Relaxed point defects in B2SSe (R3m)

Each is one defect in a periodic cell, named by the atoms that it adds and removes. Nearby atoms may have rearranged, and its site needn't be the most stable one. Unless it was free, the lattice is the bulk crystal's, which may come from another functional.

One interstitial H atom (B24HS12Se12, charge +1), loosely relaxed in r2SCAN+rVV10:
49
Lattice="-4.7345 8.2004 0 -6.3126 1.8223 -6.9385 -7.8908 0.9112 6.9385" pbc="T T T"
B -6.401 1.774 -6.119
B -7.893 4.562 -6.11
B -9.466 7.286 -6.11
S -7.898 2.732 -5.289
S -9.457 5.473 -5.285
S -11.051 8.194 -5.289
H -4.727 2.735 -4.101
Se -6.309 1.824 -1.776
Se -3.16 1.824 -1.779
Se -11.049 4.555 -1.801
Se -7.892 4.554 -1.798
Se -4.736 4.552 -1.778
Se -12.627 7.291 -1.801
Se -9.471 7.29 -1.798
Se -6.32 7.287 -1.801
Se -14.203 10.02 -1.801
B -11.044 2.729 -0.877
B -7.892 2.736 -0.857
B -12.624 5.469 -0.876
B -9.468 5.466 -0.865
B -6.319 5.466 -0.857
B -14.202 8.199 -0.858
B -11.044 8.194 -0.857
B -7.894 8.194 -0.856
B -4.731 2.733 -0.836
B -10.96 2.691 0.814
B -7.875 2.731 0.831
B -4.732 2.737 0.848
B -9.464 5.471 0.822
B -6.329 5.458 0.831
B -12.619 5.564 0.815
B -14.184 8.212 0.83
B -11.042 8.217 0.832
B -7.909 8.193 0.832
S -12.623 3.643 1.475
S -9.458 3.647 1.647
S -14.195 6.385 1.648
S -11.039 6.385 1.648
S -15.769 9.112 1.647
S -4.73 0.913 1.654
S -6.309 3.647 1.654
S -7.895 6.375 1.651
S -12.614 9.117 1.65
Se -7.895 2.731 5.139
Se -9.469 5.466 5.14
Se -11.052 8.196 5.14
B -9.463 3.648 6.08
B -11.04 6.377 6.081
B -12.63 9.107 6.066

One interstitial H atom (B24HS12Se12, charge -1), loosely relaxed in r2SCAN+rVV10:
49
Lattice="-4.7345 8.2004 0 -6.3126 1.8223 -6.9385 -7.8908 0.9112 6.9385" pbc="T T T"
B -7.88 5.171 -6.261
B -6.382 1.791 -6.057
B -9.492 7.261 -6.11
S -9.513 5.483 -5.252
S -11.037 8.177 -5.31
S -7.901 2.528 -5.157
Se -6.305 1.81 -1.773
Se -3.157 1.81 -1.755
Se -11.06 4.546 -1.78
Se -4.742 4.537 -1.795
Se -7.889 4.552 -1.794
Se -12.616 7.276 -1.789
Se -9.455 7.284 -1.763
Se -6.315 7.282 -1.773
Se -14.208 10.028 -1.784
B -7.887 2.733 -0.855
B -9.472 5.447 -0.85
B -14.215 8.189 -0.893
B -11.057 2.724 -0.836
B -4.729 2.722 -0.826
B -12.628 5.459 -0.831
B -6.31 5.453 -0.848
B -11.04 8.188 -0.839
B -7.871 8.185 -0.801
H -15.767 7.231 0.381
B -7.879 2.728 0.832
B -9.461 5.434 0.836
B -6.312 5.449 0.84
B -14.205 8.184 0.824
B -11.031 8.203 0.845
B -11.066 2.725 0.854
B -4.725 2.719 0.863
B -12.621 5.456 0.858
B -7.832 8.159 0.888
S -9.471 3.629 1.643
S -11.031 6.362 1.644
S -12.605 9.133 1.628
S -4.718 0.892 1.667
S -12.632 3.633 1.659
S -6.305 3.63 1.656
S -7.908 6.313 1.652
S -14.136 6.395 1.687
S -15.787 9.123 1.655
Se -9.472 5.506 4.959
Se -7.897 2.73 5.173
Se -11.076 8.213 5.167
B -9.466 3.701 6.03
B -11.035 6.365 6.05
B -12.647 9.113 6.131

One interstitial H atom (B48HS24Se24, atomic moments summing to 0.4 μB), loosely relaxed in r2SCAN+rVV10:
97
Lattice="-3.1563 9.1115 6.9385 9.469 1.8223 -6.9385 -4.7345 10.0227 -6.9385" pbc="T T T"
B 4.791 11.817 -13.062
H 3.036 12.832 -11.115
Se 3.163 9.113 -8.732
Se 1.586 11.851 -8.72
Se 4.734 11.851 -8.724
Se 3.16 14.578 -8.719
B 7.905 4.591 -7.81
B 3.165 7.288 -7.792
B 6.32 7.293 -7.798
B -1.579 10.029 -7.797
B 1.582 10.021 -7.792
B 4.737 10.023 -7.791
B -0.003 12.765 -7.797
B 3.159 12.76 -7.776
B 1.575 15.5 -7.796
B 4.752 4.548 -6.103
B 7.94 4.678 -6.117
B 0.003 7.293 -6.107
B 3.167 7.291 -6.104
B 6.33 7.296 -6.109
B -1.577 10.028 -6.11
B 1.579 10.027 -6.105
B 4.738 10.028 -6.103
B -3.161 12.78 -6.119
B -0.007 12.766 -6.109
B 3.151 12.764 -6.091
B -1.59 15.5 -6.12
B 1.571 15.501 -6.109
B -0.021 18.223 -6.119
S 7.863 2.755 -5.552
S 3.168 5.464 -5.291
S 6.332 5.485 -5.296
S -1.581 8.208 -5.294
S 1.58 8.203 -5.293
S 4.742 8.206 -5.294
S -3.17 10.944 -5.297
S -0.006 10.942 -5.295
S 3.153 10.938 -5.288
S -1.591 13.681 -5.302
S 1.567 13.68 -5.29
S -0.015 16.413 -5.302
S 3.15 16.411 -5.294
S 1.567 19.149 -5.297
Se 3.16 1.828 -1.797
Se -1.572 4.575 -1.826
Se 1.584 4.558 -1.813
Se 4.74 4.561 -1.8
Se -3.153 7.294 -1.798
Se 0.006 7.293 -1.815
Se 3.16 7.287 -1.814
Se 6.314 7.296 -1.798
Se -1.577 10.023 -1.799
Se 1.571 10.014 -1.827
Se 4.733 10.021 -1.797
Se -3.151 12.759 -1.792
Se 0.011 12.753 -1.794
Se 3.17 12.753 -1.771
Se -4.731 15.495 -1.793
Se -1.57 15.489 -1.791
Se 1.588 15.486 -1.795
Se -3.153 18.229 -1.793
B 1.58 2.745 -0.867
B 0.005 5.476 -0.874
B 3.154 5.472 -0.869
B -1.572 8.2 -0.86
B 1.578 8.198 -0.873
B 4.727 8.199 -0.867
B -3.151 10.938 -0.852
B 0.004 10.929 -0.859
B 3.137 10.911 -0.871
B -4.727 13.675 -0.853
B -1.568 13.667 -0.853
B 1.585 13.666 -0.85
B -6.314 16.408 -0.859
B -3.152 16.404 -0.856
B 0.025 5.479 0.815
B -1.567 8.197 0.828
B 1.583 8.178 0.816
B 3.076 10.835 0.821
B -3.157 10.935 0.836
B 0.005 10.919 0.829
B -4.734 13.674 0.834
B -1.57 13.663 0.835
B -6.311 16.407 0.829
S 0.004 3.691 1.638
S -1.566 6.385 1.636
S 1.567 6.388 1.623
S -3.154 9.114 1.641
S 0.001 9.102 1.636
S 3.121 9.092 1.638
S -1.577 11.841 1.644
S 1.574 11.823 1.642
S -4.737 11.853 1.65
S -3.154 14.583 1.645
Se -1.574 8.205 5.132
Se -3.152 10.941 5.142
B -3.158 9.117 6.064
